Relaxed structures from a DFT study of these cases:
- pseudomorphic Ta on Zr(0001)
- Ta (Im-3m)

They can include metastable forms and reference structures, such as a clean host or a free molecule. Learned potentials proposed many of the starting structures, and made any amorphous part.

Whole layers (TaZr8, net moment 1.4 μB), relaxed in r2SCAN+rVV10 with the first 2 atoms held:
9
Lattice="3.2337 0 0 1.6168 2.8005 0 0 0 40" pbc="T T F"
Zr 0 0 2
Zr 3.234 1.867 4.569
Zr 1.616 2.8 7.17
Zr 3.233 1.866 9.738
Zr 4.849 2.799 12.307
Zr 3.232 1.865 14.869
Zr 4.848 2.798 17.436
Zr 3.232 1.865 20.073
Ta 4.848 2.798 22.333

Whole layers (TaZr8, net moment 1.4 μB), relaxed in r2SCAN+rVV10 with the first 2 atoms held:
9
Lattice="3.2337 0 0 1.6168 2.8005 0 0 0 40" pbc="T T F"
Zr 0 0 2
Zr 3.234 1.867 4.569
Zr 0 0 7.168
Zr 3.234 1.867 9.738
Zr 1.617 2.8 12.307
Zr 3.234 1.867 14.86
Zr 1.617 2.8 17.448
Zr 3.234 1.866 20.082
Ta 1.617 0.933 22.353

Whole layers (TaZr8), relaxed in PBEsol with the first 2 atoms held:
9
Lattice="3.1849 0 0 1.5924 2.7582 0 0 0 39.3964" pbc="T T F"
Zr 0 0 1.97
Zr 3.185 1.839 4.5
Zr 0 0 7.081
Zr 3.185 1.839 9.652
Zr 0 0 12.205
Zr 3.185 1.839 14.754
Zr 0 0 17.322
Zr 3.185 1.839 19.923
Ta 3.185 0 22.183

Whole layers (TaZr8), relaxed in PBEsol with the first 2 atoms held:
9
Lattice="3.1849 0 0 1.5924 2.7582 0 0 0 39.3964" pbc="T T F"
Zr 0 0 1.97
Zr 3.185 1.839 4.5
Zr 0.003 0.002 7.084
Zr 3.185 1.838 9.653
Zr 4.775 2.757 12.204
Zr 3.187 1.841 14.764
Zr 0.036 0.02 17.302
Zr 3.153 1.82 19.927
Ta 0.679 0.392 22.22

Whole layers (TaZr8), relaxed in rev-vdW-DF2 with the first 2 atoms held:
9
Lattice="3.2066 0 0 1.6033 2.777 0 0 0 39.6648" pbc="T T F"
Zr 0 0 1.983
Zr 3.207 1.851 4.531
Zr 0 0 7.127
Zr 3.207 1.851 9.713
Zr 0.001 0 12.281
Zr 3.208 1.851 14.845
Zr 0.001 0 17.429
Zr 3.208 1.851 20.044
Ta 0.001 0 22.316

Whole layers (TaZr8), relaxed in rev-vdW-DF2 with the first 2 atoms held:
9
Lattice="3.2066 0 0 1.6033 2.777 0 0 0 39.6648" pbc="T T F"
Zr 0 0 1.983
Zr 3.207 1.851 4.531
Zr 4.809 2.776 7.129
Zr 3.2 1.847 9.714
Zr 4.8 2.77 12.279
Zr 3.198 1.845 14.856
Zr 0.019 0.009 17.409
Zr 3.177 1.832 20.049
Ta 0.695 0.399 22.361

Whole layers (TaZr8, net moment 0.3 μB), relaxed in RPBE with the first 2 atoms held:
9
Lattice="3.2599 0 0 1.63 2.8232 0 0 0 40.324" pbc="T T F"
Zr 0 0 2.016
Zr 3.26 1.882 4.606
Zr 0 0 7.237
Zr 3.26 1.882 9.845
Zr 0 0 12.447
Zr 3.26 1.882 15.043
Zr 0 0 17.648
Zr 3.26 1.882 20.315
Ta 0 0 22.594

Whole layers (TaZr8, net moment 1.8 μB), relaxed in r2SCAN+rVV10 with the first 2 atoms held:
9
Lattice="3.2337 0 0 1.6168 2.8005 0 0 0 40" pbc="T T F"
Zr 0 0 2
Zr 3.234 1.867 4.569
Zr 0.001 0 7.171
Zr 3.236 1.868 9.739
Zr 0.002 0.001 12.303
Zr 3.237 1.869 14.879
Zr 0.015 0.009 17.424
Zr 3.216 1.856 20.066
Ta 0.685 0.396 22.371

Whole layers (Ta2Zr8), relaxed in r2SCAN+rVV10 with the first 2 atoms held:
10
Lattice="3.2337 0 0 1.6168 2.8005 0 0 0 40" pbc="T T F"
Zr 0 0 2
Zr 3.234 1.867 4.569
Zr 0.001 0 7.171
Zr 3.235 1.867 9.739
Zr 0.001 0 12.302
Zr 3.235 1.867 14.876
Zr 0.001 0 17.427
Zr 3.235 1.867 20.032
Ta 0.002 0 22.406
Ta 1.619 0.934 24.36

Whole layers (Ta2Zr8, net moment 0.3 μB), relaxed in r2SCAN+rVV10 with the first 2 atoms held:
10
Lattice="3.2337 0 0 1.6168 2.8005 0 0 0 40" pbc="T T F"
Zr 0 0 2
Zr 3.234 1.867 4.569
Zr 0 0 7.171
Zr 3.234 1.867 9.74
Zr 0 0 12.3
Zr 3.234 1.867 14.878
Zr 0 0 17.431
Zr 3.234 1.867 20.014
Ta 3.234 0.001 22.394
Ta 3.234 1.868 24.337

Whole layers (Ta2Zr8, net moment 0.2 μB), relaxed in r2SCAN+rVV10 with the first 2 atoms held:
10
Lattice="3.2337 0 0 1.6168 2.8005 0 0 0 40" pbc="T T F"
Zr 0 0 2
Zr 3.234 1.867 4.569
Zr 0 0 7.17
Zr 3.235 1.868 9.742
Zr 4.848 2.799 12.3
Zr 3.244 1.873 14.878
Zr 0.005 0.002 17.435
Zr 3.205 1.852 20.013
Ta 0.514 0.299 22.405
Ta 2.919 1.687 24.467

Whole layers (Ta2Zr8), relaxed in PBEsol with the first 2 atoms held:
10
Lattice="3.1849 0 0 1.5924 2.7582 0 0 0 39.3964" pbc="T T F"
Zr 0 0 1.97
Zr 3.185 1.839 4.5
Zr 4.775 2.757 7.084
Zr 3.188 1.841 9.655
Zr 3.184 0 12.199
Zr 3.216 1.858 14.767
Zr 0.022 0.014 17.307
Zr 3.124 1.805 19.878
Ta 0.525 0.304 22.266
Ta 2.918 1.686 24.353

Whole layers (Ta2Zr8), relaxed in rev-vdW-DF2 with the first 2 atoms held:
10
Lattice="3.2066 0 0 1.6033 2.777 0 0 0 39.6648" pbc="T T F"
Zr 0 0 1.983
Zr 3.207 1.851 4.531
Zr 4.806 2.775 7.13
Zr 3.204 1.851 9.717
Zr 4.803 2.774 12.275
Zr 3.225 1.863 14.859
Zr 0.008 0.006 17.416
Zr 3.145 1.817 20
Ta 0.504 0.292 22.406
Ta 2.905 1.679 24.501

Whole layers (Ta2Zr8), relaxed in RPBE with the first 2 atoms held:
10
Lattice="3.2599 0 0 1.63 2.8232 0 0 0 40.324" pbc="T T F"
Zr 0 0 2.016
Zr 3.26 1.882 4.606
Zr 4.889 2.823 7.238
Zr 3.261 1.883 9.849
Zr 4.888 2.822 12.441
Zr 3.272 1.889 15.052
Zr 0.003 0.002 17.646
Zr 3.22 1.859 20.258
Ta 0.411 0.237 22.695
Ta 2.838 1.639 24.805

Whole layers (Ta3Zr8, net moment 1.7 μB), relaxed in r2SCAN+rVV10 with the first 2 atoms held:
11
Lattice="3.2337 0 0 1.6168 2.8005 0 0 0 40" pbc="T T F"
Zr 0 0 2
Zr 3.234 1.867 4.569
Zr 0 0.001 7.17
Zr 3.234 1.868 9.739
Zr 0.001 0.002 12.304
Zr 3.234 1.869 14.874
Zr 3.235 0.002 17.424
Zr 3.235 1.87 20.044
Ta 0.004 0.004 22.386
Ta 1.623 0.939 24.498
Ta 3.24 1.873 26.488

Whole layers (Ta3Zr8, net moment 1.8 μB), relaxed in r2SCAN+rVV10 with the first 2 atoms held:
11
Lattice="3.2337 0 0 1.6168 2.8005 0 0 0 40" pbc="T T F"
Zr 0 0 2
Zr 3.234 1.867 4.569
Zr 0.001 0 7.17
Zr 3.236 1.868 9.74
Zr 0.001 0 12.302
Zr 3.245 1.872 14.875
Zr 4.843 2.795 17.433
Zr 3.199 1.845 20.03
Ta 0.271 0.153 22.392
Ta 2.667 1.535 24.574
Ta 0.195 0.108 26.678

Whole layers (Ta3Zr8), relaxed in PBEsol with the first 2 atoms held:
11
Lattice="3.1849 0 0 1.5924 2.7582 0 0 0 39.3964" pbc="T T F"
Zr 0 0 1.97
Zr 3.185 1.839 4.5
Zr 4.776 2.757 7.084
Zr 3.193 1.843 9.655
Zr 0.002 0.001 12.202
Zr 3.221 1.86 14.769
Zr 0.02 0.011 17.309
Zr 3.141 1.813 19.897
Ta 0.55 0.316 22.254
Ta 2.945 1.697 24.438
Ta 0.532 0.304 26.556

Whole layers (Ta3Zr8), relaxed in rev-vdW-DF2 with the first 2 atoms held:
11
Lattice="3.2066 0 0 1.6033 2.777 0 0 0 39.6648" pbc="T T F"
Zr 0 0 1.983
Zr 3.207 1.851 4.531
Zr 4.809 2.776 7.13
Zr 3.213 1.855 9.716
Zr 0.002 0.001 12.277
Zr 3.238 1.869 14.86
Zr 0.016 0.009 17.416
Zr 3.173 1.832 20.018
Ta 0.552 0.319 22.391
Ta 2.96 1.709 24.588
Ta 0.53 0.306 26.717

Whole layers (Ta3Zr8, net moment 0.5 μB), relaxed in RPBE with the first 2 atoms held:
11
Lattice="3.2599 0 0 1.63 2.8232 0 0 0 40.324" pbc="T T F"
Zr 0 0 2.016
Zr 3.26 1.882 4.606
Zr 0.001 0 7.238
Zr 3.263 1.884 9.848
Zr 0.002 0.001 12.443
Zr 3.274 1.89 15.052
Zr 4.885 2.821 17.645
Zr 3.224 1.861 20.279
Ta 0.275 0.159 22.675
Ta 2.682 1.549 24.902
Ta 0.19 0.11 27.044

Whole layers (Ta3Zr8, net moment 0.2 μB), relaxed in r2SCAN+rVV10 with the first 2 atoms held:
11
Lattice="3.2337 0 0 1.6168 2.8005 0 0 0 40" pbc="T T F"
Zr 0 0 2
Zr 3.234 1.867 4.569
Zr 0.001 0.001 7.17
Zr 3.237 1.869 9.74
Zr 0.001 0.001 12.302
Zr 3.245 1.873 14.876
Zr 4.841 2.795 17.433
Zr 3.197 1.846 20.031
Ta 0.268 0.154 22.393
Ta 2.663 1.537 24.575
Ta 0.191 0.11 26.679

Whole layers (TaZr8, net moment 1.5 μB), relaxed in r2SCAN+rVV10 with the first 2 atoms held:
9
Lattice="3.2337 0 0 1.6168 2.8005 0 0 0 40" pbc="T T F"
Zr 0 0 2
Zr 3.234 1.867 4.569
Zr 3.234 0.001 7.167
Zr 3.234 1.869 9.74
Zr 3.234 0.003 12.302
Zr 3.234 1.871 14.865
Zr 3.234 0.006 17.474
Ta 3.235 1.876 19.874
Zr 3.235 0.01 22.136

Whole layers (TaZr8, net moment 2.1 μB), relaxed in r2SCAN+rVV10 with the first 2 atoms held:
9
Lattice="3.2337 0 0 1.6168 2.8005 0 0 0 40" pbc="T T F"
Zr 0 0 2
Zr 3.234 1.867 4.569
Zr 0 0 7.168
Zr 3.235 1.867 9.746
Zr 1.618 2.8 12.3
Zr 3.236 1.866 14.869
Zr 1.619 2.799 17.489
Ta 3.236 1.865 19.883
Zr 1.619 0.932 22.18

Whole layers (TaZr8), relaxed in rev-vdW-DF2 with the first 2 atoms held:
9
Lattice="3.2066 0 0 1.6033 2.777 0 0 0 39.6648" pbc="T T F"
Zr 0 0 1.983
Zr 3.207 1.851 4.531
Zr 0 0 7.126
Zr 3.206 1.851 9.719
Zr 0 0 12.273
Zr 3.207 1.851 14.847
Zr 3.206 0 17.467
Ta 3.206 1.852 19.859
Zr 1.603 0.926 22.139

Whole layers (TaZr8), relaxed in rev-vdW-DF2 with the first 2 atoms held:
9
Lattice="3.2066 0 0 1.6033 2.777 0 0 0 39.6648" pbc="T T F"
Zr 0 0 1.983
Zr 3.207 1.851 4.531
Zr 1.605 2.773 7.128
Zr 3.21 1.837 9.715
Zr 0.004 0.006 12.278
Zr 3.212 1.852 14.848
Zr 1.611 2.682 17.439
Ta 3.217 2.414 19.832
Zr 1.614 2.426 22.125

Whole layers (TaZr8, net moment 0.3 μB), relaxed in RPBE with the first 2 atoms held:
9
Lattice="3.2599 0 0 1.63 2.8232 0 0 0 40.324" pbc="T T F"
Zr 0 0 2.016
Zr 3.26 1.882 4.606
Zr 0 0 7.235
Zr 3.26 1.882 9.851
Zr 0 0 12.44
Zr 3.26 1.882 15.04
Zr 0 0 17.698
Ta 3.26 1.882 20.123
Zr 1.63 0.941 22.422

Whole layers (TaZr8, net moment 0.3 μB), relaxed in RPBE with the first 2 atoms held:
9
Lattice="3.2599 0 0 1.63 2.8232 0 0 0 40.324" pbc="T T F"
Zr 0 0 2.016
Zr 3.26 1.882 4.606
Zr 0 0 7.237
Zr 3.26 1.879 9.85
Zr 3.26 0.006 12.44
Zr 3.26 1.877 15.052
Zr 1.63 2.764 17.671
Ta 3.261 2.121 20.091
Zr 1.631 2.069 22.419

Whole layers (TaZr8, net moment 2.1 μB), relaxed in r2SCAN+rVV10 with the first 2 atoms held:
9
Lattice="3.2337 0 0 1.6168 2.8005 0 0 0 40" pbc="T T F"
Zr 0 0 2
Zr 3.234 1.867 4.569
Zr 4.848 2.799 7.17
Zr 3.236 1.868 9.74
Zr 4.844 2.797 12.303
Zr 3.229 1.865 14.868
Zr 0.027 0.015 17.453
Ta 2.714 1.567 19.829
Zr 0.297 0.171 22.115

Whole layers (TaZr8, net moment 2.1 μB), relaxed in r2SCAN+rVV10 with the first 2 atoms held:
9
Lattice="3.2337 0 0 1.6168 2.8005 0 0 0 40" pbc="T T F"
Zr 0 0 2
Zr 3.234 1.867 4.569
Zr 3.234 0.003 7.169
Zr 3.234 1.865 9.74
Zr 3.234 0.007 12.302
Zr 3.234 1.87 14.868
Zr 1.617 2.772 17.452
Ta 3.234 2.465 19.83
Zr 1.617 2.452 22.117

Whole layers (TaZr8), relaxed in PBEsol with the first 2 atoms held:
9
Lattice="3.1849 0 0 1.5924 2.7582 0 0 0 39.3964" pbc="T T F"
Zr 0 0 1.97
Zr 3.185 1.839 4.5
Zr 4.775 2.757 7.083
Zr 3.188 1.841 9.655
Zr 4.756 2.746 12.204
Zr 3.167 1.829 14.757
Zr 0.079 0.046 17.337
Ta 2.664 1.538 19.713
Zr 0.264 0.153 21.989

Whole layers (TaZr8), relaxed in rev-vdW-DF2 with the first 2 atoms held:
9
Lattice="3.2066 0 0 1.6033 2.777 0 0 0 39.6648" pbc="T T F"
Zr 0 0 1.983
Zr 3.207 1.851 4.531
Zr 4.809 2.776 7.128
Zr 3.21 1.854 9.716
Zr 4.792 2.767 12.279
Zr 3.192 1.843 14.849
Zr 0.067 0.039 17.441
Ta 2.697 1.558 19.834
Zr 0.28 0.162 22.127

Whole layers (TaZr8, net moment 0.3 μB), relaxed in RPBE with the first 2 atoms held:
9
Lattice="3.2599 0 0 1.63 2.8232 0 0 0 40.324" pbc="T T F"
Zr 0 0 2.016
Zr 3.26 1.882 4.606
Zr 0.001 0.001 7.237
Zr 3.265 1.885 9.851
Zr 4.888 2.822 12.441
Zr 3.269 1.887 15.052
Zr 0.058 0.033 17.67
Ta 3.051 1.762 20.09
Zr 0.65 0.375 22.418
